Relaxed structures from a DFT study of the (43-73) twin boundary in WC-type TaN

They can include metastable forms and reference structures, such as a clean host or a free molecule. Learned potentials proposed many of the starting structures, and made any amorphous part.

One form of the boundary (66 N and 66 Ta atoms), relaxed in r2SCAN:
132
Lattice="4.1164 0 0 -0.8278 13.6496 0 0 0 26.1326" pbc="T T T"
Ta 2.304 6.084 0.261
N 1.338 12.24 0.353
Ta 3.257 2.096 0.627
N 2.344 8.268 0.74
N 3.311 4.271 1.071
Ta 3.394 11.763 1.07
Ta 0.285 7.791 1.439
N 0.142 0.299 1.469
Ta 1.251 3.798 1.773
N 0.307 9.971 1.932
N 1.314 5.979 2.228
Ta 1.366 13.476 2.187
N 2.239 2.007 2.613
Ta 2.372 9.494 2.668
Ta 3.374 5.501 2.928
N 2.395 11.705 3.058
Ta 0.171 1.537 3.303
N 3.458 7.617 3.315
N 0.248 3.698 3.75
Ta 0.321 11.228 3.775
Ta 1.428 7.219 4.098
N 0.335 13.397 4.102
Ta 2.273 3.242 4.481
N 2.408 5.329 4.8
N 1.212 9.282 4.785
Ta 2.376 12.844 4.967
N 3.224 1.406 5.298
Ta 0.344 5.076 5.598
Ta 3.075 9.71 5.676
Ta 1.144 0.965 5.967
N 3.002 7.641 6.252
N 1.26 3.121 6.42
N 2.22 11.461 6.56
Ta 0.969 8.035 6.824
Ta 0.109 12.071 7.146
Ta 3.242 2.672 7.188
N 0.918 5.957 7.405
N 0.051 9.878 7.622
N 0.074 0.371 7.975
Ta 3.027 6.406 8.002
Ta 2.108 10.375 8.343
N 3.078 4.272 8.516
Ta 1.974 0.764 8.76
N 2.049 8.202 8.819
Ta 0.995 4.68 9.137
N 1.133 12.23 9.139
Ta 0.001 8.687 9.505
N 1.013 2.541 9.662
Ta 3.189 12.718 9.822
N -0.032 6.497 9.967
Ta 3.044 3.014 10.286
N 3.127 10.511 10.311
N 3.006 0.844 10.719
Ta 2.024 6.979 10.664
Ta 1.071 10.991 11.007
N 1.996 4.804 11.119
Ta 0.943 1.327 11.437
N 1.023 8.801 11.474
Ta -0.058 5.281 11.825
N 0.075 12.786 11.842
Ta 3.085 9.275 12.169
N -0.082 3.112 12.29
N 3.043 7.09 12.635
Ta 2.134 13.262 12.552
Ta 1.971 3.587 12.997
N 2.086 11.085 12.986
Ta 0.985 7.566 13.328
N 1.95 1.41 13.419
Ta 0.031 11.554 13.694
N 0.945 5.382 13.806
Ta -0.105 1.886 14.136
N -0.023 9.378 14.137
Ta 3.004 5.858 14.506
N 3.146 13.35 14.535
Ta 2.038 9.851 14.84
N 2.982 3.678 14.998
Ta 1.923 0.173 15.253
N 1.975 7.671 15.294
Ta 0.917 4.156 15.734
N 1.05 11.643 15.679
Ta -0.085 8.148 15.995
N 0.894 1.945 16.124
N -0.169 6.032 16.381
Ta 3.117 12.113 16.369
Ta 2.967 2.422 16.841
N 3.041 9.951 16.817
N 2.954 0.253 17.169
Ta 1.86 6.431 17.164
Ta 1.015 10.407 17.547
N 2.077 4.367 17.852
N 0.881 8.321 17.866
Ta 0.913 0.806 18.033
N 0.064 12.243 18.365
Ta 0.214 3.939 18.742
Ta 2.944 8.574 18.664
Ta 2.144 12.684 19.033
N 0.287 6.009 19.318
N 2.029 10.528 19.486
N 1.068 2.188 19.626
Ta 2.319 5.615 19.891
Ta 3.18 1.579 20.212
Ta 0.047 10.977 20.254
N 2.371 7.692 20.471
N 3.238 3.772 20.688
N 3.214 13.279 21.041
Ta 0.262 7.243 21.068
Ta 1.18 3.275 21.41
N 0.211 9.377 21.582
Ta 1.314 12.885 21.827
N 1.24 5.448 21.886
N 2.156 1.419 22.205
Ta 2.294 8.969 22.204
Ta 3.287 4.962 22.571
N 2.275 11.108 22.728
Ta 0.1 0.932 22.888
N 3.321 7.153 23.033
N 0.161 3.139 23.377
Ta 0.245 10.635 23.353
Ta 1.265 6.671 23.73
N 0.282 12.805 23.785
Ta 2.218 2.658 24.073
N 1.292 8.846 24.186
N 2.266 4.848 24.541
Ta 2.346 12.322 24.503
N 3.214 0.863 24.908
Ta 3.347 8.369 24.891
Ta 0.203 4.374 25.235
N 3.37 10.537 25.357
Ta 1.154 0.388 25.618
N 0.246 6.56 25.701
N 1.203 2.565 26.052
Ta 1.317 10.063 26.063

One form of the boundary (62 N and 62 Ta atoms), relaxed in r2SCAN:
124
Lattice="4.1164 0 0 -0.8278 13.6496 0 0 0 24.7776" pbc="T T T"
N 3.195 2.616 0.014
Ta 0.153 6.126 0.333
N 3.346 12.287 0.355
Ta 1.137 2.141 0.712
N 0.188 8.299 0.748
Ta 1.281 11.818 1.057
N 1.167 4.326 1.168
N 2.155 0.341 1.538
Ta 2.248 7.823 1.46
Ta 3.225 3.857 1.875
N 2.303 10.006 1.866
N 3.255 6.04 2.323
Ta -0.723 13.504 2.253
Ta 0.237 9.522 2.584
N 0.127 2.055 2.691
Ta 1.191 5.568 3.022
N 0.306 11.691 3.02
Ta 2.197 1.587 3.379
N 1.238 7.746 3.456
Ta 2.362 11.194 3.686
N 2.223 3.789 3.829
Ta 3.28 7.297 4.184
N 3.372 9.37 4.443
N 2.332 13.174 4.398
Ta 0.142 3.294 4.59
N 0.166 5.459 5.017
Ta 0.166 13.311 5.098
N 1.233 1.614 5.193
Ta 1.311 9.194 5.298
Ta 2.215 5.001 5.721
N 0.166 11.401 6.04
N 2.29 7.165 6.139
Ta 2.184 11.949 6.587
Ta 1.956 2.39 6.869
Ta 0.152 6.747 6.885
N 2.105 9.893 7.164
N 2.05 0.128 7.373
N 1.223 4.292 7.741
Ta 0.105 10.32 7.786
Ta 4.052 0.664 8.059
N 0.115 8.22 8.308
Ta 3.127 4.711 8.484
N 3.214 12.138 8.563
N 3.093 2.498 8.88
Ta 2.161 8.616 8.898
Ta 1.162 12.63 9.241
N 2.185 6.478 9.403
Ta 1.039 2.993 9.56
N 1.137 10.44 9.739
Ta 0.092 6.947 10.033
N 0.979 0.793 10.052
N 0.046 4.777 10.448
Ta 3.186 10.925 10.427
Ta 3.05 1.276 10.75
N 3.162 8.749 10.873
Ta 2.1 5.258 11.164
N 2.178 12.74 11.237
N 2.051 3.063 11.583
Ta 1.11 9.226 11.575
Ta 0.125 13.217 11.932
N 1.083 7.052 12.021
Ta -0.006 3.543 12.285
N 0.093 11.034 12.403
N -0.057 1.363 12.744
Ta 3.135 7.523 12.721
N 3.101 5.35 13.136
Ta 2.152 11.509 13.1
Ta 2.008 1.832 13.446
N 2.121 9.323 13.557
Ta 1.04 5.826 13.848
N 1.134 13.309 13.927
N 0.985 3.644 14.255
Ta 0.064 9.792 14.264
Ta 4.012 0.145 14.642
N 0.033 7.609 14.711
Ta 3.052 4.128 14.973
N 3.162 11.595 15.079
N 2.983 1.958 15.409
Ta 2.098 8.081 15.411
N 2.05 5.904 15.845
Ta 1.092 12.062 15.768
Ta 0.927 2.455 16.075
N 1.066 9.861 16.218
Ta 0.009 6.353 16.573
N 0.957 0.475 16.787
N -0.083 4.279 16.832
Ta 3.146 10.355 16.979
N 3.122 8.191 17.406
Ta 3.123 0.338 17.487
N 2.055 12.035 17.582
Ta 1.978 4.455 17.687
Ta 1.073 8.648 18.109
N 3.122 2.248 18.429
N 0.999 6.485 18.528
Ta 1.105 1.7 18.976
Ta 3.136 6.902 19.274
Ta 1.333 11.26 19.258
N 1.183 3.757 19.553
N 1.238 13.522 19.762
N 2.065 9.358 20.13
Ta 3.183 3.33 20.175
Ta -0.764 12.985 20.448
N 3.173 5.43 20.696
Ta 0.162 8.939 20.872
N 0.075 1.511 20.952
Ta 1.127 5.033 21.287
N 0.195 11.151 21.269
Ta 2.127 1.02 21.63
N 1.104 7.172 21.792
Ta 2.25 10.657 21.949
N 2.152 3.209 22.127
Ta 3.197 6.703 22.422
N 2.309 12.857 22.44
Ta 0.103 2.725 22.816
N 3.243 8.872 22.836
Ta 0.239 12.374 23.138
N 0.127 4.901 23.262
N 1.11 0.91 23.626
Ta 1.188 8.392 23.553
Ta 2.179 4.424 23.964
N 1.238 10.587 23.971
Ta 3.163 0.433 24.321
N 2.206 6.597 24.41
Ta 3.295 10.106 24.674

One form of the boundary (126 N and 126 Ta atoms), relaxed in r2SCAN:
252
Lattice="8.2328 0 0 3.2886 13.6496 0 0 0 25.1433" pbc="T T T"
N 3.051 2.796 0.012
N 7.167 2.796 0.011
Ta 4.131 6.305 0.329
Ta 8.241 6.305 0.326
N 3.198 12.458 0.387
N 7.31 12.457 0.405
Ta 0.992 2.32 0.708
Ta 5.114 2.32 0.715
N 4.167 8.479 0.758
N 8.274 8.478 0.769
Ta 5.248 11.983 1.1
Ta 9.363 11.982 1.095
N 5.153 4.501 1.167
N 9.262 4.5 1.159
N 2.004 0.519 1.537
N 6.114 0.523 1.536
Ta 2.105 8.007 1.466
Ta 6.222 8.002 1.476
Ta 3.092 4.03 1.862
Ta 7.21 4.021 1.875
N 6.257 10.184 1.929
N 10.38 10.18 1.909
Ta 4.05 0.038 2.247
Ta 8.167 0.037 2.235
N 3.139 6.21 2.309
N 7.24 6.202 2.316
Ta 4.197 9.708 2.622
Ta 8.308 9.706 2.645
N 4.111 2.233 2.68
N 8.216 2.22 2.696
Ta 5.197 5.723 3.033
Ta 9.302 5.735 3.002
N 4.217 11.909 3.093
N 8.325 11.902 3.115
Ta 6.176 1.717 3.407
Ta 2.052 1.755 3.387
N 5.236 7.906 3.461
N 9.34 7.924 3.454
N 2.099 3.947 3.831
Ta 6.243 11.434 3.815
Ta 10.397 11.415 3.755
N 6.228 3.911 3.869
Ta 3.181 7.468 4.147
N 10.418 13.544 4.137
Ta 7.291 7.437 4.188
N 6.303 13.598 4.184
Ta 4.155 3.458 4.535
N 3.247 9.548 4.489
N 7.361 9.535 4.514
Ta 8.287 3.429 4.568
N 4.219 5.579 5.039
N 8.313 5.632 4.961
Ta 8.357 13.146 4.951
Ta 4.105 13.213 4.994
N 5.114 1.625 5.232
Ta 5.308 9.217 5.33
N 1.151 1.653 5.357
Ta 9.435 9.237 5.359
Ta 2.148 5.235 5.679
Ta 6.25 5.083 5.806
N 4.838 11.322 5.864
Ta 3.177 1.192 5.968
N 6.315 7.206 6.127
N 2.213 7.327 6.055
N 8.719 11.345 6.115
N 7.499 3.505 6.534
Ta 8.373 6.914 6.847
Ta 4.261 7.051 6.786
Ta 6.546 11.827 6.804
Ta 10.572 11.875 6.833
Ta 6.04 2.121 7.052
Ta 1.242 3.035 7.091
N 6.403 9.769 7.318
N 10.505 9.802 7.303
N 9.381 5.08 7.52
N 5.561 13.591 7.596
N 6.349 0.019 7.66
N 5.359 4.009 7.915
Ta 4.384 10.144 7.9
Ta 8.498 10.145 7.94
Ta 8.338 0.522 8.249
Ta 4.208 0.523 8.406
Ta 7.379 4.461 8.52
Ta 3.177 4.596 8.518
N 4.349 8.077 8.517
N 8.476 8.056 8.523
N 3.388 11.981 8.728
N 7.517 11.975 8.78
Ta 2.31 8.474 9.079
Ta 6.423 8.468 9.072
N 3.241 2.316 9.21
N 7.306 2.296 9.152
Ta 5.434 12.462 9.43
Ta 9.554 12.469 9.47
N 2.355 6.326 9.612
N 6.495 6.316 9.556
Ta 5.259 2.828 9.78
Ta 1.149 2.756 9.851
N 5.406 10.271 9.903
N 9.529 10.271 9.916
Ta 4.351 6.759 10.198
Ta 8.474 6.77 10.226
N 1.121 0.608 10.272
N 5.255 0.629 10.318
N 4.299 4.614 10.636
N 8.412 4.594 10.598
Ta 3.347 10.758 10.597
Ta 7.459 10.755 10.611
Ta 3.184 1.108 11.005
Ta 7.297 1.105 10.977
N 3.314 8.576 11.047
N 7.43 8.572 11.048
Ta 2.254 5.069 11.331
Ta 6.367 5.077 11.328
N 6.445 12.554 11.436
N 10.566 12.558 11.436
N 2.201 2.896 11.831
N 6.3 2.899 11.798
Ta 5.37 9.049 11.751
Ta 9.49 9.05 11.753
Ta 4.387 13.036 12.128
Ta 8.503 13.039 12.142
N 5.34 6.872 12.192
N 9.454 6.867 12.19
Ta 4.258 3.377 12.514
Ta 8.362 3.372 12.504
N 4.355 10.853 12.583
N 8.47 10.853 12.583
Ta 3.281 7.345 12.898
Ta 7.39 7.345 12.901
N 4.211 1.193 12.977
N 8.324 1.192 12.959
N 3.248 5.172 13.341
N 7.355 5.171 13.33
Ta 6.408 11.33 13.287
Ta 10.53 11.329 13.28
Ta 2.159 1.668 13.667
Ta 6.274 1.667 13.671
N 2.26 9.15 13.731
N 6.368 9.148 13.739
Ta 5.299 5.648 14.047
Ta 9.417 5.642 14.037
N 5.407 13.126 14.107
N 9.518 13.131 14.109
Ta 4.311 9.629 14.446
Ta 8.429 9.62 14.434
N 1.141 3.47 14.48
N 5.264 3.466 14.5
Ta 3.354 13.613 14.807
Ta 7.471 13.612 14.818
N 4.281 7.448 14.888
N 8.382 7.44 14.881
Ta 3.213 3.943 15.216
Ta 7.324 3.942 15.193
N 3.306 11.429 15.267
N 7.411 11.416 15.251
Ta 2.219 7.915 15.574
Ta 6.324 7.927 15.604
N 3.197 1.747 15.687
N 7.305 1.741 15.665
N 2.182 5.726 16.025
N 6.286 5.743 16.033
Ta 5.345 11.932 15.979
Ta 9.47 11.894 15.958
Ta 1.124 2.234 16.327
Ta 5.279 2.215 16.386
N 5.293 9.738 16.44
N 9.422 9.703 16.403
N 1.103 0.106 16.709
Ta 8.341 6.182 16.718
N 5.219 0.052 16.756
Ta 4.23 6.213 16.759
N 4.16 4.114 17.086
N 8.274 4.102 17.061
Ta 3.235 10.22 17.14
Ta 7.367 10.192 17.106
Ta 3.164 0.504 17.523
N 3.208 8.018 17.533
Ta 7.417 0.437 17.565
N 7.302 8.07 17.61
N 6.408 12.024 17.803
Ta 2.087 4.412 17.93
Ta 6.213 4.432 17.902
N 10.37 11.996 17.928
Ta 9.374 8.415 18.251
N 6.684 2.328 18.436
Ta 5.271 8.566 18.378
Ta 8.344 12.458 18.54
N 9.309 6.323 18.626
N 2.803 2.305 18.687
N 5.206 6.443 18.699
N 4.023 10.145 19.106
Ta 0.949 1.775 19.405
Ta 4.976 1.822 19.376
Ta 7.26 6.599 19.358
Ta 3.148 6.736 19.418
Ta 5.482 11.529 19.624
Ta 10.279 10.614 19.663
N 1.016 3.848 19.875
N 5.119 3.881 19.89
N 2.14 8.57 20.091
N 5.96 0.059 20.168
N 5.172 13.631 20.232
Ta 3.024 3.505 20.512
Ta 7.138 3.506 20.472
N 6.162 9.64 20.487
Ta 3.183 13.128 20.821
Ta 7.313 13.127 20.978
N 3.045 5.594 21.095
N 7.173 5.573 21.088
Ta 8.344 9.053 21.089
Ta 4.142 9.188 21.092
N 8.133 1.669 21.3
N 4.004 1.675 21.352
Ta 5.099 5.182 21.644
Ta 9.211 5.176 21.65
N 4.215 11.353 21.724
N 8.281 11.333 21.781
Ta 1.968 1.18 22.042
Ta 6.087 1.188 22.002
N 5.027 7.334 22.128
N 9.166 7.323 22.183
Ta 6.262 10.821 22.351
Ta 10.373 10.894 22.422
N 1.993 3.379 22.487
N 6.115 3.379 22.475
Ta 3.047 6.88 22.797
Ta 7.17 6.891 22.77
N 10.4 13.042 22.843
N 6.267 13.02 22.889
Ta 4.062 2.894 23.182
Ta 8.174 2.892 23.169
N 7.223 9.035 23.208
N 3.109 9.056 23.17
Ta 4.225 12.545 23.549
N 4.091 5.078 23.62
N 8.207 5.073 23.619
Ta 8.337 12.541 23.577
Ta 5.154 8.573 23.9
Ta 9.267 8.58 23.903
N 0.955 1.092 24.007
N 5.077 1.095 24.008
Ta 2.031 4.6 24.324
Ta 6.151 4.601 24.322
N 5.221 10.751 24.37
N 9.321 10.754 24.402
Ta 3.018 0.611 24.713
Ta 7.135 0.614 24.699
N 2.068 6.782 24.762
N 6.181 6.778 24.763
Ta 3.159 10.277 25.076
Ta 7.264 10.273 25.085

One form of the boundary (62 N and 62 Ta atoms), relaxed in r2SCAN:
124
Lattice="4.1164 0 0 -0.8278 13.6496 0 0 0 24.7834" pbc="T T T"
Ta 1.922 12.905 0.013
N 1.83 5.408 0.063
N 2.789 1.428 0.446
Ta 2.902 8.917 0.399
Ta -0.233 4.933 0.774
N 2.934 11.108 0.843
Ta 0.733 0.956 1.151
N -0.197 7.102 1.239
Ta 0.871 10.641 1.549
N 0.789 3.134 1.589
Ta 1.87 6.623 1.977
N 0.906 12.823 1.997
Ta 2.847 2.657 2.295
N 1.884 8.839 2.367
N 2.929 4.767 2.671
Ta 2.956 12.359 2.695
N 3.844 0.865 3.137
Ta -0.162 8.357 3.053
Ta 0.881 4.355 3.455
N -0.139 10.593 3.5
Ta 1.758 0.418 3.875
N 0.669 6.402 4.119
N 1.877 2.499 4.177
Ta 1.908 10.117 4.249
N 1.895 12.261 4.709
N 3.134 8.574 4.849
Ta 3.922 2.255 4.991
Ta 2.463 6.729 5.01
Ta -0.18 11.817 5.401
N 2.409 4.755 5.697
N 0.747 0.312 5.813
Ta 0.377 5.189 6.267
Ta 3.499 9.266 6.647
Ta 1.873 13.506 6.618
N 0.328 3.109 6.835
N 3.564 7.011 7.108
Ta 2.436 3.553 7.441
N 2.763 11.201 7.439
Ta 1.468 7.536 7.784
N 2.488 1.435 7.962
Ta 0.553 11.58 8.194
N 1.432 5.357 8.261
Ta 0.398 1.846 8.578
N 0.502 9.381 8.602
Ta 3.501 5.853 8.946
N -0.417 13.356 9.084
Ta 2.559 9.868 9.289
N 3.478 3.664 9.407
Ta 2.44 0.176 9.715
N 2.501 7.665 9.774
Ta 1.418 4.148 10.109
N 1.565 11.656 10.155
Ta 0.451 8.15 10.47
N 1.395 1.973 10.552
N 0.409 5.963 10.938
Ta -0.498 12.134 10.864
Ta 3.458 2.45 11.256
N -0.549 9.942 11.296
Ta 2.471 6.445 11.643
N 3.428 0.277 11.706
Ta 1.51 10.42 11.998
N 2.443 4.256 12.089
Ta 1.367 0.745 12.405
N 1.459 8.242 12.455
Ta 0.387 4.733 12.791
N 0.499 12.221 12.837
N 0.355 2.542 13.235
Ta 3.522 8.717 13.165
Ta 2.555 12.693 13.542
N 3.486 6.548 13.63
Ta 2.417 3.009 13.941
N 2.499 10.516 13.98
N 2.383 0.827 14.389
Ta 1.418 7.027 14.369
Ta 0.442 10.993 14.686
N 1.405 4.811 14.759
Ta 0.332 1.291 15.087
N 0.36 8.882 15.063
Ta 3.45 5.292 15.445
N -0.556 12.784 15.529
Ta 2.408 9.294 15.847
N 3.427 3.056 15.891
Ta 1.531 13.232 16.266
N 2.62 7.247 16.511
Ta 1.38 3.532 16.641
N 1.411 11.15 16.569
N 1.393 1.388 17.1
N 0.155 5.075 17.241
Ta 0.825 6.921 17.402
Ta -0.633 11.394 17.383
Ta 3.469 1.833 17.793
N 0.879 8.895 18.089
N 2.542 13.338 18.204
Ta 2.912 8.46 18.658
Ta 1.416 0.143 19.01
Ta -0.211 4.384 19.039
N 2.96 10.541 19.227
N -0.275 6.639 19.5
N 0.525 2.449 19.831
Ta 0.852 10.097 19.833
Ta 1.821 6.113 20.176
N 0.801 12.214 20.353
Ta 2.736 2.069 20.585
N 1.856 8.293 20.653
N 2.787 4.268 20.994
Ta 2.891 11.803 20.97
Ta -0.213 7.796 21.338
N 3.706 0.294 21.475
Ta 0.73 3.781 21.681
N -0.19 9.986 21.799
Ta 0.848 13.474 22.106
N 0.788 5.985 22.166
N 1.724 1.993 22.547
Ta 1.871 9.502 22.501
Ta 2.838 5.5 22.862
N 1.894 11.676 22.943
Ta 3.787 1.516 23.255
N 2.88 7.686 23.329
Ta -0.169 11.199 23.648
N 3.837 3.707 23.687
Ta 0.817 7.205 24.034
N -0.14 13.372 24.098
Ta 1.778 3.23 24.389
N 0.846 9.394 24.481

The cleaved cell (66 N and 66 Ta atoms, net moment 0.5 μB), relaxed in r2SCAN with forces of up to 0.14 eV/Å left:
132
Lattice="4.1164 0 0 -0.8278 13.6496 0 0 0 39.1326" pbc="T T F"
N 3.042 7.707 6.344
Ta 0.824 8.001 6.834
N 0.987 6.062 7.481
N 0.259 9.836 7.703
Ta 3.882 2.388 7.773
Ta 3.026 6.417 7.98
N 4.041 0.413 8.203
Ta 2.103 10.412 8.393
N 3.108 4.236 8.494
Ta 1.966 0.73 8.794
N 2.098 8.232 8.883
Ta 1.002 4.75 9.127
N 1.217 12.181 9.222
Ta 0.047 8.694 9.523
N 0.938 2.544 9.589
Ta 3.203 12.707 9.878
N -0.023 6.518 10.003
Ta 3.019 3.042 10.338
N 3.153 10.516 10.323
Ta 2.042 6.996 10.695
N 2.974 0.842 10.768
Ta 1.106 10.997 11.038
N 1.999 4.82 11.147
Ta 0.923 1.327 11.474
N 1.041 8.807 11.508
Ta -0.054 5.295 11.853
N 0.072 12.794 11.88
Ta 3.099 9.282 12.204
N -0.091 3.119 12.313
Ta 2.133 13.271 12.595
N 3.055 7.099 12.666
Ta 1.965 3.593 13.028
N 2.097 11.09 13.018
Ta 0.996 7.574 13.359
N 1.942 1.419 13.451
Ta 0.037 11.56 13.732
N 0.947 5.387 13.832
Ta -0.111 1.892 14.175
N -0.013 9.386 14.169
Ta 3.009 5.863 14.533
N 3.146 13.356 14.572
Ta 2.047 9.858 14.874
N 2.979 3.683 15.027
Ta 1.92 0.177 15.292
N 1.983 7.678 15.322
N 1.052 11.646 15.714
Ta 0.913 4.159 15.767
Ta -0.077 8.152 16.024
N 0.887 1.951 16.158
N -0.163 6.034 16.41
Ta 3.12 12.118 16.41
Ta 2.962 2.426 16.879
N 3.049 9.951 16.851
N 2.951 0.252 17.202
Ta 1.873 6.435 17.187
Ta 1.022 10.407 17.582
N 2.058 4.382 17.887
N 0.892 8.32 17.89
Ta 0.918 0.815 18.074
N 0.063 12.246 18.399
Ta 2.956 8.562 18.697
Ta 0.189 3.951 18.78
Ta 2.141 12.692 19.071
N 0.247 6.03 19.363
N 2.032 10.53 19.521
N 1.041 2.202 19.666
Ta 2.289 5.627 19.929
Ta 3.153 1.594 20.243
Ta 0.047 10.972 20.282
N 2.343 7.7 20.508
N 3.211 3.787 20.728
Ta 0.231 7.252 21.108
N 3.192 13.298 21.077
Ta 1.153 3.289 21.448
N 0.187 9.386 21.62
N 1.21 5.459 21.93
Ta 1.29 12.901 21.856
N 2.13 1.435 22.243
Ta 2.267 8.978 22.236
Ta 3.258 4.974 22.614
N 2.249 11.119 22.756
Ta 0.074 0.946 22.923
N 3.29 7.161 23.076
N 0.133 3.154 23.421
Ta 0.219 10.646 23.381
Ta 1.235 6.679 23.772
N 0.257 12.818 23.814
Ta 2.189 2.673 24.113
N 1.264 8.851 24.218
Ta 2.321 12.335 24.527
N 2.234 4.863 24.591
N 3.189 0.878 24.944
Ta 3.317 8.373 24.925
Ta 0.17 4.387 25.284
N 3.343 10.543 25.378
Ta 1.132 0.4 25.652
N 0.209 6.57 25.757
N 1.174 2.582 26.098
Ta 1.29 10.066 26.079
Ta 2.263 6.095 26.449
N 1.318 12.247 26.505
Ta 3.23 2.109 26.8
N 2.307 8.267 26.914
Ta 3.381 11.774 27.211
N 3.272 4.293 27.264
N 0.127 0.303 27.632
Ta 0.242 7.793 27.625
Ta 1.213 3.819 27.953
N 0.288 9.971 28.049
Ta 1.358 13.487 28.339
N 1.249 6.008 28.449
N 2.227 2.014 28.766
Ta 2.351 9.486 28.78
Ta 3.304 5.529 29.14
N 2.414 11.692 29.194
Ta 0.154 1.517 29.476
N 3.366 7.674 29.596
N 0.209 3.731 29.933
Ta 0.357 11.213 29.888
Ta 1.269 7.238 30.346
N 0.359 13.397 30.318
Ta 2.259 3.229 30.652
N 1.296 9.321 30.741
N 2.319 5.34 31.076
Ta 2.402 12.909 31.071
N 3.251 1.345 31.376
Ta 3.205 9.589 31.579
Ta 0.255 4.884 31.742
Ta 1.169 1.116 32.103
N 1.153 3.138 32.433
N 2.584 11.191 32.755
Ta 0.534 11.762 32.789

The cleaved cell (66 N and 66 Ta atoms, net moment 0.1 μB), relaxed in r2SCAN:
132
Lattice="4.1164 0 0 -0.8278 13.6496 0 0 0 39.1326" pbc="T T F"
Ta 0.879 8.088 6.492
Ta -0.072 12.11 6.85
N 1.007 6.112 6.957
N 0.126 9.95 7.229
Ta 3.047 6.395 7.538
N 4.069 0.172 7.572
Ta 2.115 10.406 7.856
N 3.059 4.35 8.06
Ta 1.916 0.726 8.228
N 2.04 8.22 8.314
Ta 0.989 4.715 8.59
N 1.065 12.221 8.688
N 1.04 2.549 9.107
Ta -0.001 8.726 9.051
Ta 3.143 12.707 9.41
N -0.045 6.528 9.493
Ta 3.041 3.053 9.737
N 3.1 10.523 9.864
N 2.974 0.863 10.199
Ta 2.015 7.003 10.188
N 1.986 4.818 10.614
Ta 1.047 10.999 10.562
Ta 0.938 1.346 10.913
N 1.007 8.813 11.007
Ta -0.069 5.295 11.32
N 0.05 12.801 11.378
Ta 3.063 9.286 11.704
N -0.094 3.122 11.761
Ta 2.107 13.28 12.078
N 3.028 7.101 12.154
Ta 1.96 3.599 12.482
N 2.061 11.101 12.523
Ta 0.968 7.572 12.849
N 1.932 1.427 12.909
Ta 0.009 11.568 13.226
N 0.931 5.39 13.309
Ta 3.995 1.902 13.631
N -0.042 9.388 13.664
Ta 2.989 5.864 14.013
N 3.126 13.369 14.051
Ta 2.018 9.862 14.367
N 2.966 3.688 14.492
Ta 1.903 0.19 14.765
N 1.958 7.677 14.811
Ta 0.9 4.161 15.233
N 1.029 11.657 15.201
Ta -0.103 8.154 15.513
N 0.874 1.958 15.623
N -0.186 6.036 15.89
Ta 3.098 12.128 15.891
Ta 2.95 2.436 16.347
N 3.022 9.961 16.338
N 2.933 0.265 16.681
Ta 1.844 6.434 16.674
Ta 0.996 10.417 17.068
N 2.058 4.372 17.36
N 0.864 8.327 17.382
Ta 0.896 0.822 17.539
N 0.045 12.257 17.882
Ta 2.927 8.581 18.178
Ta 0.195 3.943 18.254
Ta 2.125 12.698 18.551
N 0.266 6.013 18.828
N 2.011 10.538 19.005
N 1.044 2.193 19.145
Ta 2.298 5.619 19.402
Ta 3.157 1.585 19.728
Ta 0.025 10.991 19.765
N 2.349 7.697 19.981
N 3.216 3.778 20.204
Ta 0.239 7.248 20.576
N 3.195 13.292 20.56
Ta 1.157 3.28 20.926
N 0.188 9.385 21.088
Ta 1.294 12.899 21.342
N 1.215 5.451 21.399
N 2.134 1.43 21.729
Ta 2.271 8.979 21.704
Ta 3.262 4.966 22.085
N 2.255 11.122 22.234
Ta 0.079 0.942 22.411
N 3.295 7.157 22.539
N 0.136 3.145 22.9
Ta 0.224 10.649 22.854
Ta 1.238 6.674 23.235
N 0.263 12.82 23.304
Ta 2.193 2.663 23.598
N 1.269 8.851 23.681
Ta 2.329 12.336 24.016
N 2.236 4.852 24.057
N 3.194 0.874 24.441
Ta 3.321 8.374 24.384
Ta 0.171 4.376 24.755
N 3.35 10.549 24.853
Ta 1.139 0.396 25.152
N 0.211 6.562 25.205
Ta 1.295 10.073 25.544
N 1.176 2.57 25.587
Ta 2.265 6.087 25.903
N 1.328 12.253 26.004
Ta 3.232 2.097 26.3
N 2.307 8.268 26.359
N 3.264 4.279 26.73
Ta 3.398 11.779 26.705
Ta 0.247 7.796 27.053
N 0.138 0.302 27.157
Ta 1.2 3.813 27.43
N 0.298 9.977 27.517
N 1.25 5.993 27.869
Ta 1.374 13.469 27.878
Ta 2.353 9.489 28.217
N 2.221 2.009 28.284
Ta 3.289 5.522 28.573
N 2.41 11.672 28.675
Ta 0.153 1.535 29.002
N 3.359 7.709 29.027
N 0.182 3.738 29.409
Ta 0.35 11.193 29.411
Ta 1.263 7.21 29.765
N 0.383 13.376 29.87
Ta 2.226 3.282 30.102
N 1.349 9.308 30.128
N 2.275 5.382 30.484
Ta 2.491 12.8 30.671
Ta 3.425 9.041 30.859
N 3.268 1.489 30.983
N 3.391 11.036 31.223
Ta 0.156 5.138 31.268
N 0.169 7.136 31.53
Ta 1.213 1.044 31.627
N 1.239 3.145 32.119
Ta 3.221 2.812 32.641
